Relaxed point defects in Li2TaNbO6 (R3)

Each is one defect in a periodic cell, named by the atoms that it adds and removes. Nearby atoms may have rearranged, and its site needn't be the most stable one. Unless it was free, the lattice is the bulk crystal's, which may come from another functional.

Mo in place of one Ta atom (Li16MoNb8O48Ta7, atomic moments summing to 0.9 μB), loosely relaxed in r2SCAN:
80
Lattice="-5.1363 -8.8963 0 -10.2726 0 0 -5.1363 -2.9654 -9.2268" pbc="T T T"
Li -12.821 -7.399 -9.205
Li -10.271 -2.963 -9.197
Li -5.143 -2.967 -9.218
Ta -17.989 -10.374 -8.558
Ta -12.831 -10.377 -8.563
Ta -15.423 -5.918 -8.556
Mo -10.227 -5.904 -8.557
O -16.333 -10.561 -7.628
O -11.184 -10.556 -7.627
O -13.499 -8.841 -7.634
O -8.37 -8.831 -7.644
O -16.435 -7.261 -7.637
O -11.294 -7.189 -7.611
O -13.784 -6.12 -7.619
O -8.688 -6.092 -7.65
O -10.945 -4.405 -7.605
O -5.811 -4.391 -7.638
O -13.834 -2.821 -7.631
O -8.698 -2.805 -7.628
Li -15.387 -8.906 -6.968
Li -10.276 -8.87 -6.964
Li -12.844 -4.467 -6.937
Li -7.695 -4.402 -6.92
Nb -10.292 -2.981 -6.254
Nb -7.676 -7.454 -6.207
Nb -12.834 -7.413 -6.247
Nb -5.129 -2.957 -6.229
O -14.76 -10.328 -5.302
O -9.602 -10.317 -5.309
O -16.993 -8.782 -5.288
O -11.832 -8.763 -5.32
O -14.522 -7.616 -5.311
O -9.378 -7.609 -5.336
O -12.204 -5.87 -5.283
O -7.05 -5.877 -5.33
O -14.42 -4.308 -5.3
O -9.266 -4.312 -5.319
O -11.959 -3.157 -5.303
O -6.807 -3.167 -5.319
Li -10.283 -5.932 -4.618
Li -5.135 -5.939 -4.59
Li -7.703 -1.493 -4.608
Li -2.575 -1.508 -4.566
Ta -15.379 -8.903 -3.933
Ta -10.278 -8.889 -3.944
Ta -12.838 -4.444 -3.94
Ta -7.713 -4.446 -3.942
O -13.737 -9.083 -3.003
O -8.622 -9.081 -3.019
O -10.94 -7.365 -3.028
O -5.8 -7.381 -3.016
O -13.842 -5.769 -2.996
O -8.699 -5.792 -3.025
O -11.187 -4.631 -3.013
O -6.056 -4.642 -3.019
O -8.362 -2.923 -3.011
O -3.242 -2.911 -3.012
O -11.259 -1.334 -3.004
O -6.126 -1.338 -3.02
Li -12.839 -7.396 -2.338
Li -7.696 -7.416 -2.334
Li -10.274 -2.96 -2.339
Li -5.145 -2.974 -2.319
Nb -10.265 -5.927 -1.62
Nb -5.141 -5.93 -1.62
Nb -7.686 -1.482 -1.605
Nb -2.577 -1.476 -1.627
O -12.168 -8.839 -0.683
O -7.043 -8.825 -0.693
O -14.405 -7.286 -0.698
O -9.281 -7.276 -0.692
O -11.945 -6.136 -0.711
O -6.825 -6.124 -0.708
O -9.614 -4.389 -0.691
O -11.853 -2.826 -0.69
O -6.664 -2.808 -0.68
O -9.366 -1.689 -0.699
O -4.234 -1.671 -0.687
O -4.512 -4.421 -0.643
Li -12.842 -4.471 -0.015

Mo in place of one Ta atom (Li38MoNb19O114Ta18, charge +1), loosely relaxed in r2SCAN:
190
Lattice="7.7044 10.379 4.6134 12.8407 -1.4827 -4.6134 -5.1363 11.8617 -4.6134" pbc="T T T"
Li 7.704 10.378 -9.218
O 9.356 7.223 -7.633
O 7.038 8.945 -7.642
O 4.142 10.524 -7.635
O 9.277 10.519 -7.641
O 6.792 11.672 -7.639
O 9.61 13.389 -7.636
Li 5.135 8.898 -6.949
Li 10.271 8.896 -6.948
Li 7.705 13.345 -6.949
Nb 10.272 5.931 -6.223
Nb 2.567 10.378 -6.223
Nb 7.703 10.379 -6.231
Nb 10.271 14.828 -6.223
O 11.181 1.275 -5.337
O 11.285 4.581 -5.312
O 8.604 5.733 -5.309
O 5.799 7.471 -5.311
O 10.937 7.47 -5.307
O 3.568 9.032 -5.307
O 8.709 9.034 -5.314
O 0.891 10.173 -5.313
O 6.035 10.177 -5.315
O 11.172 10.18 -5.312
O -1.918 11.917 -5.336
O 3.231 11.919 -5.308
O 8.365 11.922 -5.314
O 6.138 13.481 -5.312
O 11.274 13.481 -5.308
O 8.605 14.63 -5.308
O 10.933 16.379 -5.312
O 13.846 17.942 -5.336
Li 10.276 2.963 -4.595
Li 2.569 7.41 -4.588
Li 7.705 7.416 -4.591
Li 12.842 7.416 -4.588
Li -0.004 11.858 -4.595
Li 5.138 11.858 -4.591
Li 10.269 11.861 -4.591
Li 7.7 16.308 -4.588
Li 12.839 16.313 -4.595
Ta 10.273 -0.002 -3.938
Ta 7.703 4.453 -3.93
Ta 12.833 4.471 -3.915
Ta 0.021 8.89 -3.914
Ta 5.136 8.892 -3.935
Ta 10.273 8.899 -3.935
Ta -2.572 13.343 -3.938
Ta 2.571 13.342 -3.93
Ta 7.699 13.345 -3.935
Ta 12.835 13.342 -3.93
Ta 10.254 17.775 -3.914
Ta 15.407 17.795 -3.938
O 9.614 1.529 -3.027
O 6.71 3.111 -3.017
O 11.851 3.111 -3.019
O 4.214 4.258 -3.011
O 9.358 4.261 -3.014
O 14.493 4.263 -3.01
O 1.899 5.974 -3.013
O 7.04 5.98 -3.011
O 12.168 5.986 -3.011
O -0.99 7.556 -3.012
O 4.144 7.553 -3.016
O 9.279 7.565 -3.011
O 14.42 7.554 -3.013
O 1.665 8.71 -3.008
O 6.791 8.709 -3.015
O 11.927 8.71 -3.013
O -0.665 10.419 -3.02
O 4.478 10.42 -3.011
O 9.604 10.424 -3.017
O 14.748 10.419 -3.014
O 1.576 12.003 -3.017
O 6.712 12.002 -3.017
O 11.843 12.003 -3.011
O -0.918 13.149 -3.025
O 4.224 13.153 -3.009
O 9.349 13.151 -3.009
O 14.492 13.153 -3.015
O 1.906 14.872 -3.017
O 7.036 14.873 -3.016
O 12.173 14.872 -3.017
O 9.275 16.441 -3.011
O 4.145 16.459 -3.014
O 14.41 16.458 -3.027
O 6.789 17.609 -3.011
O 11.921 17.606 -3.017
O 9.604 19.318 -3.012
Li 7.707 1.483 -2.337
Li -0.005 5.932 -2.338
Li 5.137 5.931 -2.334
Li 10.266 5.937 -2.33
Li 15.41 5.927 -2.338
Li 2.575 10.382 -2.331
Li 7.702 10.379 -2.331
Li 12.84 10.381 -2.333
Li -0.002 14.825 -2.337
Li 5.134 14.827 -2.333
Li 10.27 14.82 -2.33
Li 15.407 14.831 -2.336
Li 7.706 19.28 -2.338
Nb 0.025 3.018 -1.593
Nb 5.145 2.969 -1.611
Nb 10.271 2.966 -1.617
Nb 2.573 7.405 -1.61
Nb 7.704 7.422 -1.617
Nb 12.844 7.423 -1.61
Nb 17.916 7.41 -1.593
Nb -0.001 11.862 -1.616
Nb 5.142 11.858 -1.617
Nb 10.264 11.858 -1.617
Nb 15.399 11.868 -1.611
Nb 2.566 16.299 -1.611
Nb 7.693 16.309 -1.61
Nb 12.84 16.309 -1.616
Nb 5.167 20.708 -1.593
O 1.004 1.613 -0.727
O 6.14 1.619 -0.694
O 3.469 2.768 -0.701
O 8.606 2.764 -0.699
O 0.691 4.514 -0.681
O 5.806 4.514 -0.692
O 10.934 4.51 -0.693
O 3.578 6.067 -0.689
O 8.707 6.076 -0.694
O 13.843 6.07 -0.691
O 0.901 7.213 -0.692
O 6.039 7.228 -0.689
O 11.174 7.215 -0.7
O 16.286 7.236 -0.682
O 3.231 8.952 -0.698
O 8.348 8.974 -0.68
O 13.5 8.961 -0.688
O 18.643 8.96 -0.728
O 1.006 10.515 -0.694
O 6.167 10.523 -0.681
O 11.262 10.512 -0.688
O 16.408 10.516 -0.7
O 8.596 11.636 -0.679
O 3.476 11.657 -0.695
O 13.729 11.665 -0.694
O 0.659 13.401 -0.697
O 5.809 13.393 -0.687
O 10.926 13.398 -0.693
O 16.07 13.404 -0.694
O 3.574 14.953 -0.692
O 8.704 14.966 -0.699
O 13.844 14.967 -0.697
O 0.899 16.109 -0.695
O 6.031 16.104 -0.69
O 11.169 16.108 -0.695
O 3.232 17.848 -0.7
O 8.364 17.85 -0.691
O 6.13 19.383 -0.681
O 3.46 20.561 -0.729
Li 7.711 4.448 0.024
Li 2.589 4.451 0.041
Li 5.124 8.905 -0.013
Li 10.273 8.878 -0.013
Li 15.394 8.913 0.042
Li 2.565 13.337 0.024
Li 12.836 13.349 0.024
Li 7.719 13.354 -0.011
Li 5.128 17.771 0.041
Ta 5.149 5.927 0.681
Ta 10.272 5.927 0.676
Ta 2.563 10.379 0.676
Mo 7.702 10.38 0.7
Ta 12.835 10.393 0.681
Ta 5.124 14.817 0.682
Ta 10.273 14.83 0.676
O 6.784 9.088 1.549
O 4.147 4.601 1.604
O 6.8 5.743 1.602
O 4.497 7.475 1.593
O 9.611 7.482 1.578
O 11.819 9.054 1.593
O 4.239 10.176 1.58
O 9.277 10.229 1.553
O 14.483 10.189 1.605
O 7.044 11.819 1.552
O 12.169 11.916 1.599
O 4.138 13.477 1.6
O 9.256 13.479 1.578
O 6.79 14.608 1.596
O 4.476 16.347 1.603
Li 7.731 7.386 2.294
Li 5.094 11.851 2.3
Li 10.284 11.901 2.295

Hf in place of one Ta atom (HfLi16Nb8O48Ta7, charge +1), loosely relaxed in r2SCAN:
80
Lattice="-5.1363 -8.8963 0 -10.2726 0 0 -5.1363 -2.9654 -9.2268" pbc="T T T"
Li -5.165 -2.948 -9.154
Li -12.874 -7.421 -9.09
Ta -12.883 -10.411 -8.558
Hf -10.1 -6.123 -8.584
Ta -17.971 -10.366 -8.532
Ta -15.418 -5.933 -8.538
O -11.521 -4.66 -8.318
O -8.801 -2.917 -7.677
O -16.328 -10.63 -7.591
O -11.246 -10.616 -7.604
O -13.545 -8.924 -7.6
O -8.36 -8.826 -7.634
O -11.279 -7.405 -7.599
O -16.402 -7.282 -7.631
O -13.789 -6.185 -7.602
O -5.798 -4.416 -7.604
O -13.863 -2.794 -7.632
O -8.496 -6.041 -7.492
Li -15.41 -8.816 -6.979
Li -12.972 -4.478 -6.974
Li -10.263 -8.963 -6.919
Li -7.677 -4.402 -6.906
Nb -12.766 -7.445 -6.244
Nb -7.702 -7.363 -6.215
Nb -5.137 -2.963 -6.221
Nb -10.166 -2.83 -6.15
O -11.883 -3.246 -5.42
O -9.619 -10.328 -5.295
O -16.94 -8.803 -5.331
O -11.834 -8.792 -5.25
O -14.501 -7.643 -5.319
O -9.346 -7.63 -5.287
O -12.141 -5.896 -5.32
O -14.38 -4.316 -5.332
O -9.266 -4.302 -5.31
O -6.814 -3.181 -5.297
O -14.625 -10.311 -5.213
O -6.991 -5.897 -5.204
Li -15.333 -5.921 -4.654
Li -10.243 -5.931 -4.562
Li -12.84 -1.516 -4.614
Li -7.602 -1.494 -4.596
Ta -15.486 -8.804 -3.979
Ta -12.814 -4.475 -3.965
Ta -10.265 -8.895 -3.905
Ta -7.679 -4.442 -3.901
O -3.159 -2.904 -3.095
O -8.599 -9.093 -3.013
O -13.781 -8.968 -3
O -10.916 -7.357 -3.012
O -5.861 -7.326 -3.006
O -13.847 -5.781 -3.047
O -8.687 -5.778 -3.005
O -11.17 -4.65 -3.015
O -11.211 -1.329 -3.04
O -6.127 -1.339 -2.958
O -6.056 -4.57 -2.939
O -8.322 -2.9 -2.927
Li -5.021 -2.927 -2.431
Li -7.761 -7.423 -2.312
Li -12.8 -7.321 -2.329
Li -10.283 -2.974 -2.321
Nb -7.846 -1.28 -1.719
Nb -5.163 -5.963 -1.613
Nb -10.253 -5.911 -1.606
Nb -2.53 -1.494 -1.633
O -12.205 -8.72 -0.769
O -4.39 -4.425 -0.762
O -4.189 -1.732 -0.755
O -7.034 -8.846 -0.69
O -14.43 -7.255 -0.665
O -9.271 -7.303 -0.714
O -11.918 -6.121 -0.683
O -6.818 -6.134 -0.653
O -9.574 -4.384 -0.688
O -11.806 -2.86 -0.717
O -9.397 -1.638 -0.68
O -6.778 -2.506 -0.313
Li -5.168 -0.081 -0.13
Li -12.719 -4.5 -0.028

Hf in place of one Ta atom (HfLi16Nb8O48Ta7, charge +3), loosely relaxed in r2SCAN:
80
Lattice="-5.1363 -8.8963 0 -10.2726 0 0 -5.1363 -2.9654 -9.2268" pbc="T T T"
Li -12.926 -7.54 -9.089
Li -5.142 -2.949 -9.144
Hf -10.054 -6.12 -8.666
O -11.946 -4.899 -8.72
Ta -17.964 -10.372 -8.486
Ta -12.847 -10.411 -8.527
Ta -15.457 -5.909 -8.538
O -16.308 -10.652 -7.565
O -11.206 -10.587 -7.581
O -13.504 -8.882 -7.603
O -8.34 -8.84 -7.607
O -16.397 -7.28 -7.621
O -11.3 -7.278 -7.598
O -13.79 -6.141 -7.587
O -5.809 -4.398 -7.602
O -8.785 -2.886 -7.644
O -13.847 -2.823 -7.618
O -8.521 -6.056 -7.492
Li -15.398 -8.825 -7.022
Li -10.268 -8.916 -6.897
Li -7.688 -4.399 -6.904
Li -13.054 -4.451 -6.844
Nb -12.777 -7.43 -6.205
Nb -7.721 -7.336 -6.212
Nb -5.133 -2.944 -6.211
Nb -10.147 -2.805 -6.106
O -11.876 -3.231 -5.398
O -9.615 -10.321 -5.268
O -16.953 -8.792 -5.316
O -11.823 -8.776 -5.255
O -14.504 -7.608 -5.306
O -9.352 -7.629 -5.278
O -12.137 -5.867 -5.316
O -14.376 -4.293 -5.309
O -9.258 -4.298 -5.306
O -6.804 -3.185 -5.278
O -14.606 -10.271 -5.181
O -6.988 -5.887 -5.2
Li -12.712 -10.391 -4.659
Li -15.326 -5.898 -4.646
Li -10.244 -5.916 -4.588
Li -12.857 -1.513 -4.629
Ta -15.538 -8.796 -4.001
Ta -10.259 -8.882 -3.893
Ta -12.807 -4.448 -3.949
Ta -7.659 -4.447 -3.9
O -3.155 -2.879 -3.066
O -8.609 -9.082 -2.973
O -13.77 -8.932 -2.982
O -10.923 -7.363 -2.991
O -5.847 -7.318 -2.995
O -13.847 -5.76 -3.042
O -8.689 -5.775 -3.003
O -11.177 -4.649 -2.986
O -8.358 -2.878 -2.967
O -11.212 -1.301 -2.997
O -6.152 -1.332 -2.965
O -6.066 -4.569 -2.891
Li -5.054 -2.914 -2.552
Li -7.744 -7.403 -2.286
Li -12.785 -7.235 -2.342
Li -10.306 -2.986 -2.322
Nb -7.914 -1.296 -1.816
Nb -5.131 -5.998 -1.609
Nb -10.219 -5.905 -1.62
Nb -2.543 -1.473 -1.619
O -7.027 -8.849 -0.659
O -14.361 -7.31 -0.685
O -9.203 -7.258 -0.702
O -11.895 -6.235 -0.683
O -4.309 -4.479 -0.709
O -9.608 -4.377 -0.672
O -11.836 -2.849 -0.687
O -9.389 -1.658 -0.688
O -4.239 -1.687 -0.711
O -12.074 -8.886 -0.635
O -6.756 -6.138 -0.623
O -6.814 -2.815 -0.571
Li -10.176 -8.844 -0.207
Li -12.685 -4.56 -0.047

Hf in place of one Ta atom (HfLi16Nb8O48Ta7, atomic moments summing to 0.8 μB), loosely relaxed in r2SCAN:
80
Lattice="-5.1363 -8.8963 0 -10.2726 0 0 -5.1363 -2.9654 -9.2268" pbc="T T T"
Li -17.941 -7.419 -9.221
Li -12.843 -7.429 -9.207
Li -5.147 -2.981 -9.217
Ta -18.002 -10.39 -8.571
Hf -10.252 -5.982 -8.64
Ta -12.845 -10.38 -8.547
Ta -15.409 -5.931 -8.543
O -16.327 -10.604 -7.635
O -11.191 -10.57 -7.619
O -13.523 -8.865 -7.63
O -8.366 -8.874 -7.624
O -16.383 -7.289 -7.634
O -11.311 -7.329 -7.604
O -13.762 -6.112 -7.617
O -8.546 -6.14 -7.6
O -10.976 -4.359 -7.586
O -5.801 -4.401 -7.627
O -13.839 -2.83 -7.628
O -8.701 -2.835 -7.629
Li -7.696 -4.447 -6.975
Li -15.404 -8.893 -6.934
Li -10.277 -8.904 -6.94
Li -12.86 -4.446 -6.931
Nb -12.796 -7.408 -6.244
Nb -7.716 -7.371 -6.242
Nb -10.269 -2.955 -6.203
Nb -5.139 -2.961 -6.229
O -14.731 -10.297 -5.319
O -9.612 -10.32 -5.309
O -16.967 -8.759 -5.325
O -11.849 -8.766 -5.275
O -14.507 -7.624 -5.327
O -9.377 -7.614 -5.308
O -12.166 -5.858 -5.307
O -7.027 -5.868 -5.282
O -14.41 -4.308 -5.299
O -9.29 -4.322 -5.297
O -11.94 -3.153 -5.29
O -6.814 -3.171 -5.309
Li -7.696 -10.36 -4.598
Li -15.389 -5.948 -4.609
Li -10.274 -5.942 -4.579
Li -7.71 -1.478 -4.594
Ta -15.417 -8.875 -3.964
Ta -10.276 -8.897 -3.934
Ta -12.848 -4.443 -3.931
Ta -7.702 -4.442 -3.93
O -13.767 -9.088 -3.016
O -8.613 -9.083 -3.022
O -10.932 -7.369 -3.011
O -5.809 -7.357 -3.031
O -13.842 -5.807 -3.039
O -8.701 -5.785 -3.015
O -11.197 -4.639 -3.001
O -6.057 -4.623 -2.993
O -8.389 -2.912 -3.037
O -3.239 -2.922 -3.013
O -11.272 -1.335 -3.039
O -6.127 -1.346 -3.013
Li -12.838 -7.425 -2.363
Li -5.131 -2.956 -2.358
Li -7.701 -7.413 -2.346
Li -10.285 -2.952 -2.345
Nb -10.268 -5.923 -1.613
Nb -5.135 -5.95 -1.628
Nb -7.714 -1.486 -1.625
Nb -2.556 -1.473 -1.623
O -12.169 -8.847 -0.692
O -7.033 -8.83 -0.697
O -14.413 -7.309 -0.697
O -9.266 -7.273 -0.691
O -11.942 -6.145 -0.698
O -6.802 -6.137 -0.699
O -9.604 -4.389 -0.693
O -4.409 -4.437 -0.733
O -6.741 -2.857 -0.729
O -11.836 -2.826 -0.696
O -9.381 -1.683 -0.701
O -4.238 -1.644 -0.732
Li -10.257 -8.883 -0.018

Hf in place of one Ta atom (HfLi16Nb8O48Ta7, charge +2, atomic moments summing to 0.8 μB), loosely relaxed in r2SCAN:
80
Lattice="-5.1363 -8.8963 0 -10.2726 0 0 -5.1363 -2.9654 -9.2268" pbc="T T T"
Li -12.923 -7.545 -9.054
Li -5.161 -2.958 -9.14
Hf -10.021 -6.194 -8.615
Ta -17.971 -10.376 -8.527
Ta -12.869 -10.419 -8.544
Ta -15.415 -5.921 -8.529
O -11.69 -4.829 -8.439
O -8.797 -2.903 -7.661
O -16.318 -10.675 -7.603
O -11.23 -10.601 -7.591
O -13.524 -8.906 -7.609
O -8.35 -8.831 -7.637
O -11.281 -7.353 -7.602
O -16.392 -7.284 -7.628
O -13.782 -6.163 -7.592
O -5.795 -4.405 -7.606
O -13.861 -2.802 -7.624
O -8.475 -6.052 -7.489
Li -15.407 -8.829 -7.016
Li -10.267 -8.944 -6.901
Li -13.048 -4.443 -6.871
Li -7.673 -4.399 -6.899
Nb -12.781 -7.43 -6.223
Nb -7.696 -7.349 -6.211
Nb -5.139 -2.951 -6.218
Nb -10.159 -2.823 -6.128
O -11.887 -3.242 -5.417
O -9.623 -10.324 -5.278
O -16.952 -8.819 -5.34
O -11.831 -8.781 -5.253
O -14.511 -7.629 -5.326
O -9.341 -7.635 -5.284
O -12.138 -5.878 -5.32
O -14.38 -4.3 -5.318
O -9.263 -4.301 -5.309
O -6.815 -3.188 -5.296
O -14.62 -10.293 -5.196
O -6.99 -5.895 -5.197
Li -15.333 -5.904 -4.651
Li -7.585 -1.502 -4.653
Li -10.238 -5.926 -4.573
Li -12.863 -1.529 -4.618
Ta -15.537 -8.804 -4.003
Ta -12.809 -4.467 -3.954
Ta -10.264 -8.881 -3.902
Ta -7.674 -4.43 -3.89
O -13.846 -5.782 -3.056
O -3.16 -2.894 -3.076
O -8.613 -9.095 -2.986
O -13.791 -8.904 -3.018
O -10.913 -7.348 -3.01
O -5.871 -7.322 -3.016
O -8.688 -5.772 -3.007
O -11.171 -4.638 -3.001
O -11.217 -1.309 -3.012
O -6.058 -4.564 -2.916
O -8.33 -2.88 -2.941
O -6.147 -1.329 -2.95
Li -5.035 -2.922 -2.502
Li -7.77 -7.414 -2.306
Li -12.776 -7.27 -2.318
Li -10.283 -2.972 -2.305
Nb -7.9 -1.216 -1.799
Nb -5.159 -5.997 -1.63
Nb -10.239 -5.896 -1.615
Nb -2.548 -1.493 -1.614
O -4.322 -4.473 -0.762
O -7.038 -8.853 -0.673
O -12.173 -8.774 -0.738
O -14.413 -7.287 -0.68
O -9.235 -7.273 -0.713
O -11.902 -6.159 -0.685
O -9.58 -4.374 -0.679
O -11.816 -2.848 -0.7
O -4.231 -1.725 -0.707
O -9.378 -1.648 -0.687
O -6.788 -6.138 -0.643
O -6.781 -2.584 -0.359
Li -10.247 -8.869 -0.203
Li -12.662 -4.534 -0.029

Hf in place of one Ta atom (HfLi38Nb19O114Ta18, charge -1), loosely relaxed in r2SCAN:
190
Lattice="7.7044 10.379 4.6134 12.8407 -1.4827 -4.6134 -5.1363 11.8617 -4.6134" pbc="T T T"
Li 7.707 10.379 -9.192
O 9.362 7.229 -7.629
O 7.041 8.942 -7.627
O 4.145 10.52 -7.631
O 9.282 10.523 -7.627
O 6.79 11.675 -7.624
O 9.606 13.392 -7.632
Li 5.138 8.898 -6.949
Li 10.274 8.899 -6.949
Li 7.705 13.347 -6.949
Nb 10.273 5.931 -6.234
Nb 2.568 10.381 -6.234
Nb 7.705 10.381 -6.229
Nb 10.274 14.828 -6.235
O 11.165 1.299 -5.287
O 11.267 4.587 -5.309
O 8.602 5.734 -5.317
O 5.803 7.475 -5.312
O 10.939 7.477 -5.316
O 3.574 9.03 -5.317
O 8.706 9.031 -5.311
O 0.906 10.188 -5.31
O 6.035 10.185 -5.312
O 11.171 10.183 -5.314
O -1.887 11.921 -5.285
O 3.234 11.924 -5.315
O 8.373 11.921 -5.311
O 6.141 13.48 -5.313
O 11.279 13.479 -5.316
O 8.601 14.63 -5.318
O 10.941 16.361 -5.309
O 13.837 17.915 -5.286
Li 10.27 2.968 -4.583
Li 2.569 7.415 -4.592
Li 7.704 7.412 -4.59
Li 12.841 7.413 -4.592
Li 0.006 11.864 -4.583
Li 5.136 11.865 -4.59
Li 10.277 11.862 -4.59
Li 7.707 16.31 -4.591
Li 12.842 16.306 -4.583
Ta 12.847 4.429 -3.951
Ta -0.02 8.902 -3.95
Ta 10.287 17.809 -3.95
Ta 10.272 0.003 -3.933
Ta 7.703 4.45 -3.936
Ta 5.134 8.9 -3.935
Ta 10.271 8.894 -3.934
Ta -2.566 13.345 -3.933
Ta 2.569 13.347 -3.936
Ta 7.708 13.346 -3.935
Ta 12.842 13.345 -3.936
Ta 15.408 17.792 -3.932
O 9.601 1.528 -3.011
O 6.714 3.106 -3.02
O 11.845 3.107 -3.016
O 4.227 4.262 -3.02
O 9.36 4.26 -3.019
O 14.498 4.259 -3.02
O 1.906 5.979 -3.024
O 7.036 5.975 -3.028
O 12.182 5.972 -3.027
O 9.282 7.544 -3.033
O -0.994 7.556 -3.022
O 4.145 7.558 -3.022
O 14.415 7.558 -3.023
O 1.649 8.707 -3.024
O 6.79 8.707 -3.021
O 11.927 8.708 -3.02
O -0.664 10.43 -3.016
O 4.46 10.432 -3.033
O 9.611 10.426 -3.024
O 14.742 10.429 -3.022
O 1.575 12.005 -3.021
O 6.712 12.008 -3.023
O 11.853 12.004 -3.028
O -0.911 13.164 -3.009
O 4.223 13.162 -3.026
O 9.371 13.165 -3.031
O 14.498 13.16 -3.018
O 1.901 14.875 -3.021
O 7.041 14.873 -3.022
O 12.178 14.875 -3.022
O 4.143 16.45 -3.022
O 14.423 16.449 -3.011
O 9.283 16.46 -3.026
O 6.792 17.603 -3.021
O 11.932 17.604 -3.014
O 9.608 19.325 -3.022
Li 7.703 1.484 -2.335
Li 0.007 5.936 -2.331
Li 5.138 5.934 -2.336
Li 10.279 5.928 -2.34
Li 15.404 5.935 -2.331
Li 2.562 10.379 -2.339
Li 7.706 10.381 -2.326
Li 12.84 10.381 -2.336
Li 0.003 14.832 -2.335
Li 5.139 14.828 -2.336
Li 10.276 14.836 -2.34
Li 15.412 14.827 -2.335
Li 7.706 19.271 -2.331
Nb -0.022 2.929 -1.634
Nb 5.134 2.965 -1.619
Nb 10.273 2.966 -1.615
Nb 2.561 7.421 -1.623
Nb 7.71 7.416 -1.613
Nb 12.839 7.405 -1.623
Nb 18.022 7.414 -1.633
Nb 0.001 11.863 -1.615
Nb 5.136 11.857 -1.614
Nb 10.269 11.867 -1.614
Nb 15.413 11.861 -1.618
Nb 2.568 16.314 -1.619
Nb 7.716 16.313 -1.623
Nb 12.842 16.311 -1.615
Nb 5.117 20.797 -1.634
O 1.001 1.618 -0.683
O 6.138 1.617 -0.701
O 3.467 2.768 -0.699
O 8.599 2.773 -0.701
O 0.65 4.515 -0.708
O 5.799 4.505 -0.702
O 10.939 4.506 -0.698
O 3.566 6.067 -0.707
O 8.708 6.056 -0.702
O 13.841 6.061 -0.702
O 0.896 7.222 -0.704
O 6.035 7.212 -0.702
O 11.17 7.214 -0.701
O 16.31 7.2 -0.709
O 8.408 8.934 -0.732
O 3.232 8.959 -0.699
O 13.509 8.951 -0.706
O 18.644 8.954 -0.681
O 1.001 10.515 -0.698
O 6.103 10.495 -0.732
O 11.283 10.517 -0.702
O 16.412 10.515 -0.696
O 3.459 11.67 -0.704
O 8.606 11.708 -0.734
O 13.745 11.664 -0.703
O 0.672 13.406 -0.699
O 5.797 13.409 -0.701
O 10.948 13.41 -0.703
O 16.077 13.404 -0.701
O 3.57 14.967 -0.702
O 8.711 14.962 -0.699
O 13.843 14.957 -0.699
O 0.899 16.116 -0.702
O 6.039 16.118 -0.707
O 11.174 16.115 -0.7
O 3.234 17.854 -0.697
O 8.377 17.852 -0.702
O 6.154 19.421 -0.708
O 3.469 20.563 -0.685
Li 2.555 4.447 0.01
Li 7.7 4.449 0.023
Li 5.14 8.887 0.034
Li 10.28 8.907 0.031
Li 15.418 8.885 0.011
Li 2.573 13.349 0.023
Li 7.689 13.34 0.034
Li 12.844 13.34 0.023
Li 5.143 17.806 0.01
Ta 5.125 5.937 0.677
Ta 10.27 5.937 0.681
Ta 2.574 10.381 0.681
Hf 7.706 10.379 0.667
Ta 12.842 10.368 0.677
Ta 5.147 14.837 0.677
Ta 10.27 14.822 0.68
O 4.141 4.584 1.586
O 6.783 5.742 1.594
O 4.443 7.446 1.596
O 9.602 7.448 1.605
O 6.66 8.976 1.625
O 11.876 9.022 1.596
O 4.216 10.203 1.606
O 9.444 10.179 1.626
O 14.504 10.193 1.589
O 12.182 11.902 1.591
O 7.012 11.989 1.62
O 4.147 13.497 1.591
O 9.297 13.489 1.607
O 6.793 14.673 1.599
O 4.467 16.364 1.586
Li 7.695 7.414 2.279
Li 5.145 11.874 2.263
Li 10.28 11.854 2.276

Mn in place of one Nb atom (Li16MnNb7O48Ta8, charge +2), loosely relaxed in r2SCAN:
80
Lattice="-5.1363 -8.8963 0 -10.2726 0 0 -5.1363 -2.9654 -9.2268" pbc="T T T"
Li -12.816 -7.419 -9.2
Li -7.711 -7.391 -9.201
Li -10.287 -2.992 -9.202
Li -5.13 -2.975 -9.147
Ta -10.273 -5.932 -8.566
Ta -18.022 -10.406 -8.523
Ta -12.788 -10.398 -8.52
Ta -15.417 -5.874 -8.52
O -16.349 -10.588 -7.613
O -13.475 -8.863 -7.617
O -8.389 -8.867 -7.599
O -11.276 -7.261 -7.645
O -16.402 -7.25 -7.615
O -13.757 -6.098 -7.6
O -8.623 -6.142 -7.639
O -10.918 -4.399 -7.645
O -5.735 -4.346 -7.563
O -8.671 -2.831 -7.6
O -11.167 -10.652 -7.546
O -13.922 -2.786 -7.55
Li -15.405 -8.898 -6.953
Li -10.307 -8.881 -6.991
Li -7.688 -4.484 -7.002
Li -12.82 -4.42 -6.993
Nb -7.685 -7.424 -6.253
Nb -10.262 -2.95 -6.253
Nb -12.856 -7.41 -6.249
Mn -5.126 -2.948 -6.189
O -9.658 -10.517 -5.403
O -14.551 -4.15 -5.425
O -6.589 -3.098 -5.431
O -14.753 -10.321 -5.313
O -16.972 -8.754 -5.305
O -11.792 -8.754 -5.331
O -9.368 -7.666 -5.306
O -14.504 -7.624 -5.316
O -12.216 -5.846 -5.302
O -7.058 -5.83 -5.337
O -9.224 -4.29 -5.305
O -11.962 -3.207 -5.34
Li -10.27 -5.93 -4.651
Li -12.859 -10.299 -4.565
Li -5.19 -5.991 -4.561
Li -12.769 -1.51 -4.571
Ta -15.412 -8.899 -3.929
Ta -10.311 -8.798 -3.908
Ta -12.735 -4.454 -3.904
Ta -7.764 -4.536 -3.908
O -8.633 -9.109 -3.06
O -13.847 -5.763 -3.077
O -6.038 -4.632 -3.086
O -8.334 -2.924 -3.075
O -3.247 -2.914 -3.093
O -6.123 -1.356 -3.093
O -13.746 -9.091 -3.025
O -10.969 -7.351 -2.963
O -5.803 -7.364 -3.028
O -8.694 -5.827 -2.966
O -11.152 -4.62 -2.962
O -11.268 -1.354 -3.029
Li -5.136 -2.966 -2.384
Li -7.68 -7.457 -2.316
Li -12.891 -7.412 -2.32
Li -10.239 -2.929 -2.315
Nb -5.125 -5.92 -1.63
Nb -7.696 -1.495 -1.633
Nb -2.574 -1.477 -1.627
Nb -10.271 -5.934 -1.483
O -12.207 -8.856 -0.665
O -7.049 -8.837 -0.702
O -14.397 -7.269 -0.706
O -6.779 -6.15 -0.675
O -4.465 -4.386 -0.721
O -11.836 -2.802 -0.667
O -6.694 -2.836 -0.721
O -9.365 -1.709 -0.714
O -4.239 -1.688 -0.725
O -9.279 -7.296 -0.636
O -11.955 -6.114 -0.642
O -9.59 -4.396 -0.64
